Relaxed structures from a DFT study of O on C's site at the Si core of the basal 30° Shockley partial in SiC (P63mc)

They can include metastable forms and reference structures, such as a clean host or a free molecule. Learned potentials proposed many of the starting structures, and made any amorphous part.

The defect in the dipole's cell (C447OSi448, charge +1, net moment 1 μB), relaxed in r2SCAN:
896
Lattice="19.1785 -20.1684 -0.681 18.2296 20.1684 0.7312 0 0 12.3107" pbc="T T T"
Si 26.022 -2.002 0.002
Si 11.867 0.265 0.043
C 24.344 -2.788 0.12
Si 20.807 -2.195 0.119
C 15.393 -0.33 0.081
C 17.268 -17.958 0.195
Si 20.835 -17.331 0.198
C 20.896 -5.35 0.238
Si 19.101 -4.727 0.224
C 19.047 -2.832 0.151
Si 15.489 -2.219 0.188
C 15.551 -15.436 0.286
C 20.887 -15.44 0.251
Si 19.113 -14.808 0.261
C 19.141 -12.913 0.291
C 24.502 -12.924 0.317
Si 15.584 -12.289 0.323
Si 20.925 -12.289 0.293
C 15.592 -10.405 0.323
C 20.932 -10.396 0.304
Si 17.368 -9.772 0.301
Si 22.713 -9.761 0.327
C 17.362 -7.879 0.282
C 22.706 -7.857 0.321
Si 15.581 -7.261 0.296
Si 20.916 -7.243 0.283
C 15.562 -5.376 0.268
Si 13.78 -4.756 0.308
Si 24.463 -4.674 0.277
C 13.741 -2.863 0.272
Si 10.249 -2.318 0.335
C 13.804 -12.906 0.361
C 10.257 -10.392 0.423
C 26.289 -10.399 0.393
Si 12.036 -9.775 0.373
C 12.033 -7.893 0.353
Si 10.253 -7.285 0.414
Si 26.293 -7.198 0.418
C 10.249 -5.414 0.419
C 26.303 -5.227 0.415
Si 28.071 -9.77 0.459
C 28.07 -7.849 0.493
Si 8.479 -4.784 0.494
C 8.486 -2.906 0.535
C 31.673 -5.352 0.612
Si 29.898 -4.715 0.557
C 29.895 -2.814 0.649
Si 8.666 0.248 0.591
C 3.22 -2.844 0.669
Si 4.998 -2.221 0.652
Si 31.756 -2.191 0.713
C 5.072 -0.327 0.75
C 31.875 -0.302 0.845
Si 3.325 0.313 0.78
Si 35.422 0.322 0.843
Si 30.137 0.333 0.907
C 3.424 2.204 0.876
Si 7.05 2.788 0.94
C 8.847 2.115 0.99
C 30.195 2.229 1.028
Si 33.739 2.845 0.963
C 7.089 4.687 0.999
Si 5.303 5.339 0.967
Si 7.111 7.86 1.045
Si 28.477 2.971 1.133
Si 10.697 5.296 1.124
Si 32.016 5.373 1.067
C 10.69 7.212 1.128
C 28.488 4.823 1.156
Si 26.708 5.421 1.229
C 26.708 7.297 1.224
Si 12.473 7.85 1.209
Si 28.487 7.905 1.167
C 12.466 9.752 1.221
Si 24.926 10.4 1.224
C 24.929 12.281 1.221
C 24.996 2.257 1.301
C 12.496 4.684 1.258
C 23.181 4.755 1.311
Si 16.076 5.349 1.325
Si 21.402 5.375 1.334
C 16.052 7.245 1.283
C 21.383 7.265 1.304
Si 17.828 7.876 1.303
Si 23.153 7.898 1.278
C 17.818 9.765 1.293
C 23.149 9.777 1.262
Si 14.251 10.387 1.266
Si 19.597 10.399 1.291
C 14.255 12.29 1.289
C 19.604 12.293 1.3
Si 12.477 12.917 1.258
Si 17.83 12.914 1.311
Si 23.159 12.909 1.268
C 17.854 14.804 1.345
C 23.174 14.792 1.301
Si 16.085 15.437 1.347
Si 21.411 15.431 1.339
Si 25.065 0.362 1.398
C 14.339 2.189 1.417
C 19.705 2.217 1.416
Si 12.522 2.785 1.351
Si 17.915 2.838 1.418
Si 23.219 2.87 1.356
C 17.864 4.726 1.353
C 16.132 17.333 1.41
Si 17.925 17.964 1.423
C 23.342 -0.293 1.504
Si 19.802 0.324 1.522
C 18.002 19.859 1.5
C 18.057 -0.321 1.566
Si 14.449 0.298 1.595
C 19.93 -17.959 1.723
Si 18.167 -17.328 1.742
C 16.392 -2.846 1.727
C 21.729 -2.819 1.686
Si 18.146 -2.209 1.679
Si 23.492 -2.171 1.662
C 12.661 -0.352 1.691
C 18.214 -15.439 1.795
Si 16.446 -14.805 1.824
Si 21.792 -14.814 1.8
C 21.819 -12.914 1.83
Si 18.251 -12.29 1.834
C 18.26 -10.401 1.839
Si 20.037 -9.768 1.839
C 14.694 -7.881 1.844
C 20.03 -7.87 1.824
Si 18.246 -7.253 1.814
C 18.225 -5.364 1.776
C 23.584 -5.328 1.817
Si 16.439 -4.739 1.788
Si 21.777 -4.715 1.771
Si 12.826 -2.234 1.804
C 16.47 -12.914 1.853
Si 12.923 -12.276 1.91
Si 23.606 -12.293 1.854
C 12.927 -10.399 1.903
C 23.611 -10.393 1.873
Si 14.702 -9.772 1.865
Si 25.394 -9.761 1.921
C 25.39 -7.84 1.935
Si 12.912 -7.266 1.88
Si 23.595 -7.23 1.863
C 12.894 -5.38 1.864
Si 11.113 -4.758 1.941
C 11.066 -2.832 1.949
Si 9.364 -9.774 1.971
C 9.362 -7.899 1.959
Si 7.589 -7.276 2.019
C 7.598 -5.4 2.044
Si 27.244 -4.753 1.993
Si 28.982 -7.251 2.052
C 29.005 -5.337 2.082
Si 5.839 -4.749 2.105
Si 7.664 -2.259 2.117
Si 32.59 -4.728 2.175
C 5.875 -2.856 2.164
C 32.634 -2.829 2.246
Si 2.349 -2.208 2.219
C 7.825 -0.366 2.195
O 27.489 -2.949 2.263
Si 29.183 -2.192 2.251
Si 34.439 -2.202 2.277
C 2.419 -0.313 2.296
Si 0.668 0.32 2.32
Si 6.025 0.288 2.278
Si 27.635 0.534 2.315
C 34.52 -0.307 2.372
Si 32.765 0.33 2.409
C 6.125 2.176 2.446
Si 4.343 2.821 2.432
C 29.261 -0.332 2.464
C 32.843 2.216 2.498
C 4.394 4.715 2.49
Si 9.779 2.727 2.619
Si 31.092 2.858 2.565
C 9.79 4.646 2.627
C 31.123 4.745 2.611
Si 8 5.309 2.562
C 8.008 7.223 2.589
C 27.62 2.349 2.693
Si 29.369 5.417 2.687
C 29.376 7.293 2.698
Si 9.793 7.846 2.657
C 9.789 9.756 2.687
Si 25.854 2.917 2.807
C 25.829 4.787 2.786
Si 13.394 5.327 2.799
Si 24.054 5.397 2.834
C 13.375 7.23 2.763
C 18.721 7.255 2.847
C 24.043 7.281 2.814
Si 15.155 7.864 2.811
Si 20.493 7.885 2.842
Si 25.817 7.904 2.77
C 15.145 9.757 2.809
C 20.486 9.77 2.828
C 25.815 9.777 2.754
Si 11.575 10.383 2.753
Si 16.928 10.393 2.83
Si 22.262 10.403 2.806
C 11.579 12.292 2.784
C 16.934 12.29 2.846
C 22.268 12.291 2.81
Si 15.158 12.911 2.837
Si 20.497 12.915 2.84
C 26.083 -0.305 2.941
C 11.605 2.136 2.894
C 22.355 2.229 2.913
Si 15.237 2.824 2.945
Si 20.573 2.849 2.94
C 15.19 4.713 2.864
C 20.527 4.736 2.885
Si 18.744 5.361 2.884
C 15.182 14.805 2.872
C 20.517 14.802 2.872
Si 18.752 15.435 2.893
Si 22.443 0.337 3.026
C 17.036 2.206 2.967
C 18.795 17.33 2.951
C 15.402 -0.334 3.125
C 20.7 -0.311 3.078
Si 17.146 0.311 3.079
C 19.051 -2.833 3.232
C 24.504 -2.805 3.218
Si 20.812 -2.197 3.201
C 17.269 -17.957 3.272
Si 20.836 -17.332 3.274
C 20.887 -15.441 3.329
Si 19.113 -14.809 3.338
C 15.562 -5.376 3.342
C 20.896 -5.353 3.317
Si 19.102 -4.729 3.303
C 13.741 -2.867 3.329
Si 15.489 -2.222 3.253
Si 26.272 -2.141 3.334
Si 11.789 0.254 3.292
C 15.552 -15.436 3.362
C 13.805 -12.906 3.438
C 19.14 -12.913 3.369
C 24.499 -12.922 3.395
Si 15.584 -12.289 3.399
Si 20.925 -12.29 3.37
C 15.592 -10.405 3.398
C 20.932 -10.397 3.381
Si 12.036 -9.775 3.448
Si 17.368 -9.773 3.378
Si 22.713 -9.764 3.405
C 12.033 -7.893 3.43
C 17.362 -7.88 3.358
C 22.707 -7.86 3.398
Si 15.581 -7.262 3.373
Si 20.916 -7.245 3.361
Si 13.781 -4.758 3.381
Si 24.482 -4.706 3.353
C 10.256 -10.39 3.501
C 26.288 -10.402 3.47
Si 28.073 -9.778 3.539
Si 10.252 -7.287 3.482
Si 26.288 -7.235 3.492
C 10.247 -5.416 3.489
C 26.292 -5.313 3.472
C 28.072 -7.863 3.57
Si 8.476 -4.79 3.583
C 8.473 -2.917 3.645
Si 10.227 -2.316 3.595
C 31.69 -5.362 3.695
Si 29.927 -4.723 3.668
C 3.22 -2.844 3.741
Si 5 -2.221 3.721
C 29.995 -2.826 3.764
Si 31.791 -2.19 3.812
C 5.082 -0.326 3.793
Si 3.329 0.313 3.837
Si 8.592 0.263 3.841
C 31.862 -0.297 3.942
Si 35.425 0.322 3.922
Si 30.104 0.347 4.019
C 3.427 2.203 3.951
Si 7.035 2.803 4.025
Si 33.74 2.846 4.041
Si 5.299 5.343 4.046
C 8.811 2.139 4.086
C 30.202 2.231 4.107
C 7.081 4.696 4.078
Si 32.018 5.373 4.144
Si 7.11 7.858 4.123
C 10.216 -0.507 4.158
Si 28.473 2.923 4.219
C 28.485 4.796 4.235
Si 10.699 5.295 4.198
C 10.69 7.212 4.204
Si 28.487 7.907 4.244
C 12.502 4.688 4.329
Si 26.712 5.415 4.307
C 26.709 7.293 4.302
Si 12.474 7.848 4.287
C 12.467 9.75 4.301
C 23.15 9.776 4.339
Si 14.253 10.384 4.344
Si 24.926 10.401 4.3
C 24.929 12.282 4.297
Si 12.484 12.911 4.34
Si 23.159 12.91 4.344
C 25.006 2.243 4.364
Si 12.535 2.795 4.423
Si 23.226 2.861 4.428
C 17.863 4.725 4.431
C 23.184 4.749 4.387
Si 16.074 5.347 4.403
Si 21.404 5.372 4.411
C 16.052 7.244 4.362
C 21.385 7.264 4.382
Si 17.828 7.875 4.38
Si 23.154 7.897 4.355
C 17.818 9.764 4.37
Si 19.598 10.398 4.369
C 14.26 12.286 4.367
C 19.605 12.292 4.378
Si 17.831 12.913 4.39
C 17.855 14.804 4.423
C 23.174 14.793 4.374
Si 16.087 15.436 4.426
Si 21.411 15.432 4.414
Si 25.123 0.351 4.47
C 14.355 2.191 4.489
C 19.702 2.215 4.494
Si 17.912 2.836 4.496
C 16.135 17.332 4.488
Si 17.927 17.964 4.502
C 18.039 -0.32 4.644
C 23.372 -0.299 4.559
Si 19.793 0.321 4.599
C 18.003 19.859 4.579
C 21.75 -2.822 4.749
Si 23.524 -2.179 4.74
C 12.845 -0.367 4.746
Si 14.534 0.297 4.656
C 19.933 -17.96 4.801
Si 18.168 -17.329 4.82
Si 21.785 -4.719 4.845
C 16.382 -2.843 4.805
Si 18.14 -2.208 4.755
C 18.215 -15.44 4.873
Si 16.446 -14.806 4.902
Si 21.789 -14.811 4.878
C 16.47 -12.913 4.931
C 21.816 -12.913 4.908
Si 18.251 -12.29 4.912
Si 23.605 -12.295 4.932
C 18.259 -10.402 4.917
Si 14.707 -9.778 4.942
Si 20.037 -9.768 4.917
C 14.705 -7.894 4.921
C 20.029 -7.871 4.901
Si 18.244 -7.253 4.892
Si 23.597 -7.234 4.942
C 12.927 -5.419 4.941
C 18.222 -5.364 4.853
C 23.589 -5.336 4.892
Si 16.434 -4.738 4.866
C 27.211 -2.735 4.931
Si 12.871 -2.261 4.877
Si 12.924 -12.275 4.987
C 12.928 -10.398 4.981
C 23.609 -10.395 4.951
Si 9.366 -9.77 5.049
Si 25.393 -9.766 5.002
C 9.365 -7.891 5.037
C 25.389 -7.851 5.014
Si 12.929 -7.286 4.958
Si 11.153 -4.838 5.015
Si 27.202 -4.668 5.022
C 11.166 -3.008 5.018
Si 7.588 -7.277 5.098
Si 28.972 -7.237 5.13
C 7.59 -5.405 5.124
C 28.982 -5.329 5.155
Si 5.829 -4.755 5.184
C 5.843 -2.869 5.244
Si 7.601 -2.251 5.199
Si 32.598 -4.729 5.258
C 32.657 -2.833 5.334
Si 2.356 -2.208 5.297
Si 29.042 -2.15 5.268
C 7.613 -0.357 5.296
Si 34.449 -2.201 5.36
C 2.438 -0.313 5.373
C 34.529 -0.307 5.448
Si 0.676 0.318 5.398
Si 5.928 0.304 5.37
C 29.167 -0.268 5.526
Si 32.779 0.333 5.481
C 6.1 2.19 5.527
Si 4.333 2.832 5.513
C 32.848 2.22 5.576
Si 31.096 2.862 5.64
C 4.387 4.722 5.569
Si 8.002 5.309 5.639
Si 9.799 2.74 5.687
C 9.796 4.653 5.704
C 31.125 4.748 5.687
C 8.008 7.223 5.668
Si 9.793 7.845 5.736
C 27.593 2.369 5.769
Si 29.371 5.42 5.755
C 13.374 7.228 5.842
C 29.377 7.295 5.771
Si 25.817 7.906 5.846
C 9.789 9.752 5.767
C 25.816 9.78 5.831
Si 11.573 10.386 5.831
C 10.243 -0.515 5.897
Si 25.838 2.926 5.88
C 15.188 4.712 5.945
C 25.821 4.794 5.863
Si 13.392 5.324 5.88
Si 24.05 5.401 5.911
C 18.721 7.255 5.925
C 24.042 7.284 5.891
Si 15.154 7.863 5.89
Si 20.494 7.885 5.919
C 15.145 9.756 5.888
C 20.487 9.77 5.905
Si 16.928 10.392 5.908
Si 22.263 10.404 5.884
C 11.574 12.295 5.861
C 16.935 12.289 5.924
C 22.269 12.292 5.887
Si 15.159 12.91 5.916
Si 20.498 12.915 5.917
C 25.953 -0.288 6.026
C 11.637 2.154 5.953
C 17.032 2.206 6.048
C 22.36 2.227 5.987
Si 15.233 2.823 6.025
Si 20.576 2.848 6.015
C 20.528 4.735 5.961
Si 18.745 5.361 5.961
C 15.187 14.803 5.951
C 20.519 14.803 5.95
Si 18.753 15.436 5.971
C 18.799 17.331 6.03
C 20.707 -0.312 6.146
Si 22.455 0.334 6.089
Si 27.592 0.555 6.136
C 15.392 -0.33 6.235
Si 11.867 0.265 6.199
Si 17.14 0.312 6.175
C 19.055 -2.834 6.301
C 24.437 -2.801 6.327
Si 15.487 -2.219 6.342
Si 20.819 -2.199 6.271
C 17.269 -17.957 6.351
Si 20.835 -17.332 6.354
C 15.551 -15.435 6.441
C 20.886 -15.441 6.407
Si 19.113 -14.809 6.417
C 19.14 -12.913 6.447
Si 20.924 -12.29 6.449
C 17.362 -7.88 6.437
Si 20.917 -7.245 6.438
C 15.561 -5.376 6.422
C 20.898 -5.353 6.391
Si 19.104 -4.729 6.378
Si 24.474 -4.698 6.436
C 13.74 -2.863 6.426
Si 26.209 -2.133 6.369
C 13.804 -12.905 6.516
C 24.501 -12.925 6.473
Si 15.584 -12.289 6.479
C 15.592 -10.405 6.479
C 20.932 -10.397 6.459
C 26.288 -10.403 6.549
Si 12.037 -9.774 6.528
Si 17.368 -9.773 6.456
Si 22.713 -9.763 6.483
C 12.033 -7.893 6.509
C 22.707 -7.86 6.476
Si 15.581 -7.261 6.451
C 26.283 -5.302 6.537
Si 13.78 -4.756 6.463
Si 10.249 -2.318 6.49
C 10.257 -10.391 6.578
Si 28.072 -9.773 6.616
C 28.068 -7.858 6.647
Si 10.253 -7.285 6.57
Si 26.287 -7.217 6.565
C 10.249 -5.414 6.574
Si 8.479 -4.784 6.65
Si 29.905 -4.703 6.726
C 8.486 -2.906 6.69
Si 8.666 0.248 6.747
C 31.678 -5.353 6.768
C 3.219 -2.844 6.825
C 29.948 -2.806 6.793
Si 4.998 -2.221 6.807
Si 31.764 -2.192 6.868
C 5.072 -0.326 6.905
Si 3.325 0.313 6.936
C 31.881 -0.298 7.002
Si 35.424 0.322 7
C 3.424 2.204 7.032
Si 30.146 0.346 7.075
C 8.847 2.115 7.145
Si 7.05 2.787 7.095
Si 33.74 2.846 7.12
Si 5.302 5.338 7.123
C 30.201 2.241 7.18
C 7.089 4.686 7.154
Si 32.016 5.374 7.222
Si 7.111 7.859 7.202
Si 28.479 2.975 7.289
C 28.489 4.828 7.31
Si 10.697 5.295 7.28
C 10.69 7.211 7.284
Si 28.487 7.906 7.321
C 24.995 2.256 7.448
C 12.496 4.683 7.414
Si 26.709 5.425 7.382
C 16.052 7.245 7.439
C 26.708 7.299 7.377
Si 12.473 7.85 7.365
Si 23.153 7.899 7.432
C 12.466 9.752 7.378
C 17.819 9.765 7.448
C 23.149 9.777 7.417
Si 14.251 10.386 7.422
Si 19.598 10.399 7.446
Si 24.926 10.4 7.378
C 14.256 12.289 7.444
C 24.929 12.281 7.376
Si 12.478 12.918 7.416
Si 23.159 12.909 7.424
Si 12.522 2.785 7.507
Si 23.218 2.87 7.508
C 17.864 4.726 7.507
C 23.18 4.755 7.465
Si 16.075 5.349 7.48
Si 21.401 5.375 7.489
C 21.383 7.266 7.46
Si 17.828 7.876 7.458
C 19.605 12.292 7.456
Si 17.831 12.914 7.467
C 17.856 14.804 7.501
C 23.174 14.792 7.456
Si 16.088 15.437 7.506
Si 21.411 15.431 7.495
Si 25.064 0.361 7.563
C 14.339 2.189 7.573
C 19.703 2.217 7.568
Si 17.914 2.838 7.572
C 16.138 17.333 7.571
Si 17.927 17.964 7.582
C 18.054 -0.322 7.716
C 23.336 -0.294 7.657
Si 14.449 0.298 7.75
Si 19.798 0.323 7.671
C 18.003 19.859 7.656
C 21.724 -2.821 7.835
Si 18.143 -2.21 7.828
Si 23.49 -2.177 7.822
C 12.661 -0.352 7.846
C 19.93 -17.958 7.879
Si 18.167 -17.328 7.898
C 18.225 -5.365 7.929
Si 16.439 -4.739 7.942
Si 21.778 -4.717 7.925
C 16.39 -2.847 7.878
C 18.214 -15.439 7.951
Si 16.446 -14.805 7.98
Si 21.792 -14.814 7.955
C 16.47 -12.914 8.009
C 21.818 -12.914 7.986
Si 18.251 -12.29 7.99
Si 23.606 -12.293 8.009
C 18.26 -10.402 7.995
C 23.61 -10.394 8.029
Si 14.702 -9.772 8.02
Si 20.038 -9.768 7.994
C 14.694 -7.881 7.999
C 20.031 -7.871 7.979
Si 12.913 -7.266 8.035
Si 18.246 -7.253 7.969
Si 23.596 -7.23 8.021
C 12.894 -5.38 8.019
C 23.581 -5.333 7.975
C 27.207 -2.718 7.978
Si 12.826 -2.234 7.959
Si 12.923 -12.275 8.066
C 12.928 -10.399 8.059
Si 9.364 -9.774 8.126
Si 25.393 -9.76 8.079
C 9.362 -7.899 8.114
C 25.388 -7.844 8.091
Si 11.113 -4.758 8.096
Si 27.193 -4.653 8.081
C 11.066 -2.832 8.104
Si 7.589 -7.276 8.175
Si 28.968 -7.227 8.203
C 7.598 -5.4 8.199
C 28.976 -5.317 8.227
Si 5.839 -4.749 8.261
Si 32.586 -4.724 8.332
C 5.875 -2.856 8.32
Si 7.664 -2.259 8.272
Si 29.051 -2.156 8.324
C 32.632 -2.826 8.405
Si 2.349 -2.208 8.376
Si 34.435 -2.201 8.436
C 7.825 -0.367 8.351
Si 6.025 0.288 8.434
C 2.419 -0.313 8.452
C 34.521 -0.306 8.528
Si 0.668 0.32 8.477
Si 27.628 0.558 8.493
C 29.266 -0.29 8.616
Si 32.765 0.331 8.565
C 6.125 2.176 8.602
Si 4.343 2.821 8.588
C 4.394 4.715 8.646
C 32.844 2.219 8.654
Si 31.092 2.863 8.721
Si 8 5.309 8.718
C 8.007 7.224 8.746
Si 9.78 2.727 8.775
C 9.79 4.646 8.783
C 31.123 4.749 8.767
Si 29.369 5.421 8.842
Si 9.793 7.848 8.814
C 9.787 9.756 8.844
C 27.614 2.374 8.85
C 25.826 4.802 8.937
C 13.375 7.23 8.919
C 29.375 7.296 8.853
Si 25.817 7.906 8.924
C 25.815 9.778 8.909
Si 11.571 10.39 8.908
C 11.57 12.3 8.938
C 11.606 2.136 9.049
Si 25.846 2.937 8.954
C 15.19 4.713 9.02
C 20.523 4.739 9.039
Si 13.394 5.328 8.955
Si 18.742 5.363 9.039
Si 24.05 5.404 8.987
C 18.72 7.256 9.003
C 24.041 7.286 8.968
Si 15.154 7.864 8.967
Si 20.492 7.887 8.997
C 15.145 9.758 8.966
C 20.486 9.772 8.983
Si 16.927 10.393 8.986
Si 22.262 10.404 8.961
C 16.933 12.291 9.001
C 22.268 12.291 8.965
Si 15.156 12.913 8.993
Si 20.497 12.915 8.995
C 15.18 14.807 9.028
C 20.518 14.802 9.028
Si 18.752 15.436 9.049
C 26.037 -0.235 9.115
C 17.036 2.206 9.122
C 22.347 2.236 9.064
Si 15.237 2.824 9.1
Si 20.568 2.852 9.092
C 18.796 17.33 9.11
C 20.685 -0.309 9.227
Si 17.146 0.311 9.233
Si 22.424 0.344 9.171
Si 20.792 -2.196 9.345
C 15.402 -0.334 9.28
C 17.268 -17.957 9.428
Si 20.836 -17.332 9.43
C 19.037 -2.834 9.38
C 24.435 -2.781 9.396
Si 15.489 -2.222 9.407
Si 26.215 -2.1 9.414
Si 11.79 0.254 9.447
C 15.551 -15.436 9.519
C 20.887 -15.441 9.484
Si 19.113 -14.809 9.494
C 19.141 -12.913 9.524
Si 20.925 -12.289 9.526
C 20.932 -10.396 9.537
Si 17.368 -9.772 9.533
C 17.362 -7.879 9.513
Si 15.582 -7.261 9.528
Si 20.916 -7.244 9.517
C 15.563 -5.376 9.497
C 20.895 -5.353 9.471
Si 13.782 -4.758 9.536
Si 19.099 -4.729 9.457
Si 24.474 -4.685 9.51
C 13.742 -2.867 9.484
C 13.805 -12.906 9.595
C 24.499 -12.92 9.551
Si 15.584 -12.289 9.555
C 15.592 -10.405 9.553
C 26.288 -10.397 9.628
Si 12.037 -9.774 9.604
Si 22.713 -9.762 9.56
C 12.033 -7.893 9.586
C 22.707 -7.859 9.555
Si 10.253 -7.287 9.638
Si 26.287 -7.205 9.638
C 10.248 -5.416 9.645
C 26.281 -5.289 9.614
C 10.256 -10.389 9.657
Si 28.071 -9.768 9.692
C 28.067 -7.852 9.723
Si 8.476 -4.79 9.738
C 31.671 -5.35 9.845
Si 29.895 -4.698 9.799
C 8.473 -2.917 9.801
Si 10.228 -2.316 9.751
C 3.22 -2.844 9.897
C 29.926 -2.802 9.881
Si 5 -2.221 9.877
Si 31.744 -2.186 9.948
C 5.082 -0.326 9.949
Si 3.329 0.313 9.993
Si 8.592 0.263 9.996
C 31.857 -0.294 10.095
Si 35.424 0.322 10.077
C 3.427 2.203 10.106
Si 30.102 0.355 10.161
C 8.811 2.139 10.241
Si 7.035 2.803 10.18
Si 33.739 2.846 10.197
C 7.081 4.697 10.234
Si 5.299 5.344 10.201
C 10.217 -0.507 10.313
C 30.2 2.239 10.263
Si 32.017 5.373 10.3
Si 7.11 7.862 10.28
Si 28.472 2.933 10.374
C 28.484 4.805 10.391
Si 10.699 5.296 10.354
C 10.69 7.213 10.36
Si 12.473 7.851 10.442
Si 28.486 7.908 10.4
C 24.981 2.3 10.508
C 12.502 4.688 10.485
C 23.174 4.766 10.542
Si 26.71 5.42 10.462
C 16.051 7.245 10.517
C 21.381 7.269 10.537
C 26.708 7.297 10.457
Si 17.827 7.876 10.536
Si 23.152 7.9 10.51
C 12.465 9.754 10.456
C 17.818 9.765 10.526
C 23.149 9.778 10.495
Si 14.25 10.388 10.499
Si 19.597 10.4 10.524
Si 24.927 10.401 10.456
C 14.253 12.291 10.522
C 19.604 12.293 10.534
C 24.929 12.282 10.452
Si 12.474 12.921 10.491
Si 17.83 12.915 10.545
Si 23.159 12.91 10.499
C 23.175 14.793 10.529
Si 25.067 0.429 10.583
C 14.356 2.191 10.645
C 19.701 2.217 10.649
Si 12.536 2.795 10.578
Si 23.209 2.885 10.579
C 17.862 4.726 10.586
Si 16.074 5.348 10.558
Si 21.398 5.381 10.566
C 17.853 14.805 10.579
Si 16.084 15.437 10.582
Si 21.412 15.432 10.57
C 16.13 17.333 10.647
C 23.337 -0.276 10.705
Si 17.911 2.837 10.652
Si 17.924 17.964 10.659
C 18.002 19.859 10.735
C 18.037 -0.32 10.8
Si 14.535 0.297 10.812
Si 19.789 0.323 10.754
C 21.7 -2.817 10.898
Si 18.137 -2.208 10.91
Si 23.449 -2.161 10.865
C 12.846 -0.367 10.902
C 19.933 -17.959 10.956
Si 18.168 -17.329 10.975
C 18.215 -15.44 11.028
Si 21.789 -14.81 11.033
Si 18.244 -7.252 11.047
C 18.221 -5.363 11.009
Si 16.434 -4.737 11.022
Si 21.776 -4.713 11
C 16.38 -2.842 10.96
C 27.179 -2.711 11.049
Si 12.872 -2.261 11.033
Si 16.446 -14.806 11.057
C 16.47 -12.913 11.087
C 21.818 -12.911 11.064
Si 12.923 -12.275 11.143
Si 18.251 -12.29 11.068
Si 23.607 -12.291 11.088
C 12.928 -10.398 11.136
C 18.259 -10.401 11.072
C 23.613 -10.389 11.107
Si 14.707 -9.777 11.098
Si 20.037 -9.767 11.072
C 14.705 -7.894 11.077
C 20.029 -7.87 11.057
Si 12.93 -7.286 11.113
Si 23.596 -7.225 11.097
C 12.927 -5.419 11.096
C 23.585 -5.33 11.051
Si 9.366 -9.77 11.204
Si 25.396 -9.753 11.159
C 9.365 -7.891 11.193
C 25.394 -7.825 11.174
Si 11.153 -4.838 11.17
Si 27.187 -4.633 11.157
C 11.167 -3.008 11.173
Si 7.588 -7.277 11.254
Si 28.966 -7.225 11.278
C 7.59 -5.405 11.279
C 28.968 -5.314 11.303
Si 5.829 -4.755 11.339
Si 32.584 -4.727 11.405
C 5.843 -2.869 11.4
Si 7.602 -2.251 11.354
Si 28.998 -2.137 11.401
C 32.624 -2.83 11.48
Si 2.356 -2.208 11.453
Si 34.432 -2.201 11.512
C 7.614 -0.357 11.451
C 2.437 -0.312 11.528
Si 5.928 0.304 11.525
C 34.525 -0.307 11.603
Si 0.676 0.318 11.553
Si 32.774 0.33 11.631
C 29.156 -0.263 11.671
C 6.1 2.19 11.682
C 32.845 2.218 11.732
Si 4.333 2.833 11.668
C 4.388 4.723 11.724
Si 9.799 2.74 11.842
Si 31.094 2.859 11.795
C 31.123 4.746 11.846
Si 8.002 5.311 11.794
C 8.008 7.225 11.823
C 27.588 2.376 11.922
C 9.796 4.654 11.859
Si 29.37 5.421 11.912
C 29.376 7.295 11.928
Si 9.793 7.848 11.891
C 9.787 9.758 11.921
Si 25.831 2.934 12.033
C 25.819 4.801 12.02
Si 13.392 5.324 12.035
C 13.374 7.228 11.997
C 24.041 7.287 12.047
Si 15.154 7.864 12.045
Si 25.817 7.907 12.002
C 15.144 9.758 12.043
C 25.816 9.78 11.987
Si 11.57 10.39 11.985
Si 22.263 10.404 12.04
C 11.568 12.302 12.016
C 22.269 12.293 12.043
C 10.243 -0.515 12.053
C 25.893 -0.183 12.111
C 11.637 2.154 12.109
C 22.358 2.237 12.145
C 15.188 4.713 12.101
C 20.526 4.738 12.117
Si 18.743 5.362 12.117
Si 24.047 5.405 12.066
C 18.72 7.256 12.08
Si 20.492 7.887 12.075
C 20.486 9.772 12.061
Si 16.927 10.393 12.063
C 16.932 12.291 12.079
Si 15.155 12.913 12.07
Si 20.497 12.916 12.073
C 15.178 14.807 12.105
C 20.519 14.803 12.105
Si 18.752 15.436 12.126
Si 22.446 0.345 12.244
C 17.034 2.207 12.205
Si 15.233 2.823 12.181
Si 20.574 2.851 12.172
C 18.798 17.331 12.185
C 20.702 -0.308 12.306
Si 17.141 0.312 12.333
Si 27.576 0.559 12.27
